Relaxed crystal structures

La3GaP4 (R-3m), relaxed in r2SCAN+rVV10:
{"group": "R-3m", "cell": {"a": 4.183, "c": 38.884}, "sites": [["La", "3a", 0, 0, 0], ["La", "6c", 0, 0, 0.2418], ["Ga", "3b", 0, 0, 0.5], ["P", "6c", 0, 0, 0.1349], ["P", "6c", 0, 0, 0.379]]}

La3GaP4 (R3m), relaxed in r2SCAN+rVV10:
{"group": "R3m", "cell": {"a": 4.221, "c": 40.95}, "sites": [["La", "3a", 0, 0, 0.7078], ["La", "3a", 0, 0, 0.1279], ["La", "3a", 0, 0, 0.5477], ["Ga", "3a", 0, 0, 0.95], ["P", "3a", 0, 0, 0.0043], ["P", "3a", 0, 0, 0.4212], ["P", "3a", 0, 0, 0.8408], ["P", "3a", 0, 0, 0.2592]]}

La3GaP4 (P2/m), relaxed in r2SCAN+rVV10:
{"group": "P2/m", "cell": {"a": 7.43, "b": 4.159, "c": 13.68, "beta": 98.92}, "sites": [["La", "1c", 0, 0, 0.5], ["La", "1h", 0.5, 0.5, 0.5], ["La", "2n", 0.0883, 0.5, 0.2426], ["La", "2m", 0.5888, 0, 0.2342], ["Ga", "2m", 0.202, 0, 0.0567], ["P", "2m", 0.9034, 0, 0.113], ["P", "2n", 0.3743, 0.5, 0.1137], ["P", "2m", 0.2966, 0, 0.37], ["P", "2n", 0.7912, 0.5, 0.3688]]}

La3GaP4 (Cmc21), relaxed in r2SCAN+rVV10:
{"group": "Cmc2_1", "cell": {"a": 4.175, "b": 162.417, "c": 6.102}, "sites": [["Ga", "4a", 0, 0.0071, 0.0009], ["P", "4a", 0, 0.0066, 0.3842], ["Ga", "4a", 0, 0.5128, 0.5009], ["P", "4a", 0, 0.5135, 0.8841], ["Ga", "4a", 0, 0.5274, 0.0016], ["P", "4a", 0, 0.5264, 0.384], ["Ga", "4a", 0, 0.0325, 0.5], ["P", "4a", 0, 0.0339, 0.8822], ["Ga", "4a", 0, 0.0478, 0.0055], ["P", "4a", 0, 0.0459, 0.3845], ["La", "4a", 0, 0.5574, 0.4223], ["P", "4a", 0, 0.5564, 0.92], ["La", "4a", 0, 0.0703, 0.9238], ["P", "4a", 0, 0.0708, 0.4225], ["La", "4a", 0, 0.5839, 0.4227], ["P", "4a", 0, 0.5835, 0.9225], ["La", "4a", 0, 0.097, 0.9226], ["P", "4a", 0, 0.0971, 0.4224], ["La", "4a", 0, 0.6104, 0.4225], ["P", "4a", 0, 0.6102, 0.9224], ["La", "4a", 0, 0.1237, 0.9224], ["P", "4a", 0, 0.1237, 0.4223], ["La", "4a", 0, 0.637, 0.4223], ["P", "4a", 0, 0.6369, 0.9223], ["La", "4a", 0, 0.1503, 0.9223], ["P", "4a", 0, 0.1502, 0.4223], ["La", "4a", 0, 0.6636, 0.4222], ["P", "4a", 0, 0.6635, 0.9222], ["La", "4a", 0, 0.1769, 0.9222], ["P", "4a", 0, 0.1768, 0.4222], ["La", "4a", 0, 0.6902, 0.4222], ["P", "4a", 0, 0.6901, 0.9222], ["La", "4a", 0, 0.2035, 0.9221], ["P", "4a", 0, 0.2034, 0.4222], ["La", "4a", 0, 0.7168, 0.4221], ["P", "4a", 0, 0.7167, 0.9221], ["La", "4a", 0, 0.2301, 0.9221], ["P", "4a", 0, 0.23, 0.4221], ["La", "4a", 0, 0.7434, 0.4221], ["P", "4a", 0, 0.7433, 0.9221]]}

La3GaP4 (Pnma), relaxed in r2SCAN+rVV10:
{"group": "Pnma", "cell": {"a": 7.341, "b": 4.113, "c": 26.476}, "sites": [["La", "4c", 0.327, 0.25, 0.2097], ["La", "4c", 0.0797, 0.75, 0.0703], ["La", "4c", 0.5849, 0.25, 0.0641], ["Ga", "4c", 0.7264, 0.75, 0.1666], ["P", "4c", 0.9005, 0.25, 0.1406], ["P", "4c", 0.094, 0.75, 0.2539], ["P", "4c", 0.4212, 0.75, 0.1263], ["P", "4c", 0.2387, 0.25, 0.0022]]}

La2GaP3 (Pnma), no spin, relaxed in r2SCAN+rVV10:
{"group": "Pnma", "cell": {"a": 8.39, "b": 4.08, "c": 16.292}, "sites": [["La", "4c", 0.0811, 0.25, 0.2143], ["La", "4c", 0.7583, 0.75, 0.0412], ["Ga", "4c", 0.3711, 0.75, 0.1345], ["P", "4c", 0.5093, 0.25, 0.0973], ["P", "4c", 0.8161, 0.75, 0.223], ["P", "4c", 0.1184, 0.75, 0.0715]]}

La3GaP4 (P21/m), relaxed in r2SCAN+rVV10:
{"group": "P2_1/m", "cell": {"a": 8.45, "b": 4.14, "c": 12.116, "beta": 113.32}, "sites": [["La", "2e", 0.267, 0.25, 0.3203], ["La", "2e", 0.8046, 0.75, 0.0639], ["La", "2e", 0.7959, 0.25, 0.3854], ["Ga", "2e", 0.4848, 0.75, 0.1906], ["P", "2e", 0.5763, 0.25, 0.1225], ["P", "2e", 0.018, 0.75, 0.3442], ["P", "2e", 0.1819, 0.75, 0.1089], ["P", "2e", 0.5543, 0.75, 0.3994]]}

La3GaP4 (P21/m), relaxed in r2SCAN+rVV10:
{"group": "P2_1/m", "cell": {"a": 8.481, "b": 4.134, "c": 55.947, "beta": 94.96}, "sites": [["La", "2e", 0.7637, 0.75, 0.0119], ["La", "2e", 0.117, 0.25, 0.0622], ["La", "2e", 0.6287, 0.25, 0.0827], ["La", "2e", 0.3331, 0.75, 0.1331], ["La", "2e", 0.8322, 0.25, 0.1568], ["La", "2e", 0.5368, 0.75, 0.2073], ["La", "2e", 0.0473, 0.75, 0.2274], ["La", "2e", 0.3956, 0.25, 0.2779], ["La", "2e", 0.9438, 0.75, 0.3023], ["La", "2e", 0.2912, 0.25, 0.3561], ["La", "2e", 0.7978, 0.25, 0.366], ["La", "2e", 0.0818, 0.75, 0.4169], ["La", "2e", 0.5767, 0.75, 0.4195], ["La", "2e", 0.3582, 0.25, 0.4721], ["La", "2e", 0.8607, 0.25, 0.4731], ["Ga", "2e", 0.3928, 0.75, 0.0388], ["Ga", "2e", 0.9313, 0.75, 0.1062], ["Ga", "2e", 0.2342, 0.25, 0.1836], ["Ga", "2e", 0.7713, 0.25, 0.2513], ["Ga", "2e", 0.5652, 0.75, 0.3266], ["P", "2e", 0.5243, 0.25, 0.0281], ["P", "2e", 0.1316, 0.75, 0.0205], ["P", "2e", 0.8542, 0.75, 0.0646], ["P", "2e", 0.3632, 0.75, 0.0804], ["P", "2e", 0.0749, 0.25, 0.1168], ["P", "2e", 0.6909, 0.75, 0.1244], ["P", "2e", 0.0905, 0.75, 0.173], ["P", "2e", 0.4746, 0.25, 0.1655], ["P", "2e", 0.802, 0.25, 0.2095], ["P", "2e", 0.3111, 0.25, 0.2252], ["P", "2e", 0.6431, 0.75, 0.2621], ["P", "2e", 0.0353, 0.25, 0.2691], ["P", "2e", 0.6918, 0.25, 0.3137], ["P", "2e", 0.2987, 0.75, 0.312], ["P", "2e", 0.0371, 0.75, 0.3605], ["P", "2e", 0.5467, 0.75, 0.368], ["P", "2e", 0.3259, 0.25, 0.4167], ["P", "2e", 0.8297, 0.25, 0.4192], ["P", "2e", 0.1095, 0.75, 0.4721], ["P", "2e", 0.6099, 0.75, 0.4735]]}

La3GaP4 (Pmn21), relaxed in r2SCAN+rVV10:
{"group": "Pmn2_1", "cell": {"a": 4.188, "b": 81.49, "c": 6.088}, "sites": [["Ga", "2a", 0, 0.0076, 0], ["P", "2a", 0, 0.0046, 0.3825], ["Ga", "2a", 0, 0.032, 0.4995], ["P", "2a", 0, 0.0351, 0.882], ["Ga", "2a", 0, 0.9525, 0.4995], ["P", "2a", 0, 0.9561, 0.881], ["Ga", "2a", 0, 0.9288, -0.0025], ["P", "2a", 0, 0.925, 0.3787], ["Ga", "2a", 0, 0.0876, -0.0037], ["P", "2a", 0, 0.0827, 0.3779], ["La", "2a", 0, 0.1174, 0.4393], ["P", "2a", 0, 0.1167, 0.9385], ["La", "2a", 0, 0.8578, 0.4417], ["P", "2a", 0, 0.8577, 0.9419], ["La", "2a", 0, 0.1693, 0.4415], ["P", "2a", 0, 0.1689, 0.9417], ["La", "2a", 0, 0.8045, 0.4416], ["P", "2a", 0, 0.8047, 0.9418], ["La", "2a", 0, 0.2221, 0.4417], ["P", "2a", 0, 0.2219, 0.9418], ["La", "2a", 0, 0.7515, 0.4417], ["P", "2a", 0, 0.7517, 0.9418], ["La", "2a", 0, 0.275, 0.4418], ["P", "2a", 0, 0.2748, 0.9418], ["La", "2a", 0, 0.6986, 0.4418], ["P", "2a", 0, 0.6987, 0.9419], ["La", "2a", 0, 0.3279, 0.4419], ["P", "2a", 0, 0.3278, 0.9419], ["La", "2a", 0, 0.6456, 0.4419], ["P", "2a", 0, 0.6457, 0.942], ["La", "2a", 0, 0.3809, 0.442], ["P", "2a", 0, 0.3808, 0.942], ["La", "2a", 0, 0.5927, 0.442], ["P", "2a", 0, 0.5927, 0.9421], ["La", "2a", 0, 0.4338, 0.4421], ["P", "2a", 0, 0.4338, 0.9421], ["La", "2a", 0, 0.5397, 0.4421], ["P", "2a", 0, 0.5397, 0.9421], ["La", "2a", 0, 0.4868, 0.4421], ["P", "2a", 0, 0.4868, 0.9421]]}

La3GaP4 (P3m1), relaxed in r2SCAN+rVV10:
{"group": "P3m1", "cell": {"a": 4.175, "c": 137.304}, "sites": [["P", "1a", 0, 0, 0], ["P", "1b", "1/3", "2/3", 0.0253], ["P", "1c", "2/3", "1/3", 0.0512], ["P", "1a", 0, 0, 0.0772], ["P", "1b", "1/3", "2/3", 0.1031], ["P", "1c", "2/3", "1/3", 0.1291], ["P", "1a", 0, 0, 0.1551], ["P", "1b", "1/3", "2/3", 0.181], ["P", "1c", "2/3", "1/3", 0.207], ["P", "1a", 0, 0, 0.2329], ["P", "1b", "1/3", "2/3", 0.2589], ["P", "1c", "2/3", "1/3", 0.2848], ["P", "1a", 0, 0, 0.3108], ["P", "1b", "1/3", "2/3", 0.3367], ["P", "1c", "2/3", "1/3", 0.3627], ["P", "1a", 0, 0, 0.3887], ["P", "1b", "1/3", "2/3", 0.4146], ["P", "1c", "2/3", "1/3", 0.4406], ["P", "1a", 0, 0, 0.4665], ["P", "1b", "1/3", "2/3", 0.4925], ["P", "1c", "2/3", "1/3", 0.5184], ["P", "1a", 0, 0, 0.5444], ["P", "1b", "1/3", "2/3", 0.5703], ["P", "1c", "2/3", "1/3", 0.5963], ["P", "1a", 0, 0, 0.6223], ["P", "1b", "1/3", "2/3", 0.6482], ["P", "1c", "2/3", "1/3", 0.6742], ["P", "1a", 0, 0, 0.7001], ["P", "1b", "1/3", "2/3", 0.7261], ["P", "1c", "2/3", "1/3", 0.7521], ["P", "1a", 0, 0, 0.7784], ["P", "1c", "2/3", "1/3", 0.8008], ["P", "1b", "1/3", "2/3", 0.8228], ["P", "1a", 0, 0, 0.8449], ["P", "1c", "2/3", "1/3", 0.867], ["P", "1b", "1/3", "2/3", 0.8891], ["P", "1a", 0, 0, 0.9112], ["P", "1c", "2/3", "1/3", 0.9334], ["P", "1b", "1/3", "2/3", 0.9558], ["P", "1c", "2/3", "1/3", 0.978], ["La", "1c", "2/3", "1/3", 0.012], ["La", "1a", 0, 0, 0.0382], ["La", "1b", "1/3", "2/3", 0.0642], ["La", "1c", "2/3", "1/3", 0.0902], ["La", "1a", 0, 0, 0.1162], ["La", "1b", "1/3", "2/3", 0.1421], ["La", "1c", "2/3", "1/3", 0.1681], ["La", "1a", 0, 0, 0.194], ["La", "1b", "1/3", "2/3", 0.22], ["La", "1c", "2/3", "1/3", 0.2459], ["La", "1a", 0, 0, 0.2719], ["La", "1b", "1/3", "2/3", 0.2978], ["La", "1c", "2/3", "1/3", 0.3238], ["La", "1a", 0, 0, 0.3497], ["La", "1b", "1/3", "2/3", 0.3757], ["La", "1c", "2/3", "1/3", 0.4016], ["La", "1a", 0, 0, 0.4276], ["La", "1b", "1/3", "2/3", 0.4535], ["La", "1c", "2/3", "1/3", 0.4795], ["La", "1a", 0, 0, 0.5054], ["La", "1b", "1/3", "2/3", 0.5314], ["La", "1c", "2/3", "1/3", 0.5573], ["La", "1a", 0, 0, 0.5833], ["La", "1b", "1/3", "2/3", 0.6092], ["La", "1c", "2/3", "1/3", 0.6351], ["La", "1a", 0, 0, 0.661], ["La", "1b", "1/3", "2/3", 0.6869], ["La", "1c", "2/3", "1/3", 0.7128], ["La", "1a", 0, 0, 0.7386], ["La", "1b", "1/3", "2/3", 0.7642], ["Ga", "1c", "2/3", "1/3", 0.7839], ["Ga", "1b", "1/3", "2/3", 0.8057], ["Ga", "1a", 0, 0, 0.8278], ["Ga", "1c", "2/3", "1/3", 0.8499], ["Ga", "1b", "1/3", "2/3", 0.872], ["Ga", "1a", 0, 0, 0.8941], ["Ga", "1c", "2/3", "1/3", 0.9163], ["Ga", "1b", "1/3", "2/3", 0.9385], ["Ga", "1c", "2/3", "1/3", 0.9609], ["Ga", "1a", 0, 0, 0.9832]]}

La3GaP4 (Pmc21), relaxed in r2SCAN+rVV10:
{"group": "Pmc2_1", "cell": {"a": 4.135, "b": 22.302, "c": 8.477}, "sites": [["La", "2a", 0, 0.0073, 0], ["La", "2a", 0, 0.2877, 0.0746], ["La", "2a", 0, 0.4752, 0.9274], ["La", "2b", 0.5, 0.1277, 0.2591], ["La", "2b", 0.5, 0.1546, 0.7566], ["La", "2b", 0.5, 0.3488, 0.6077], ["Ga", "2a", 0, 0.2263, 0.4669], ["Ga", "2b", 0.5, 0.4152, 0.2168], ["P", "2a", 0, 0.1227, 0.5099], ["P", "2a", 0, 0.1446, 0.016], ["P", "2a", 0, 0.2638, 0.7241], ["P", "2a", 0, 0.3882, 0.3516], ["P", "2b", 0.5, 0.007, 0.7542], ["P", "2b", 0.5, 0.2584, 0.3328], ["P", "2b", 0.5, 0.3708, 0.963], ["P", "2b", 0.5, 0.4805, 0.6626]]}
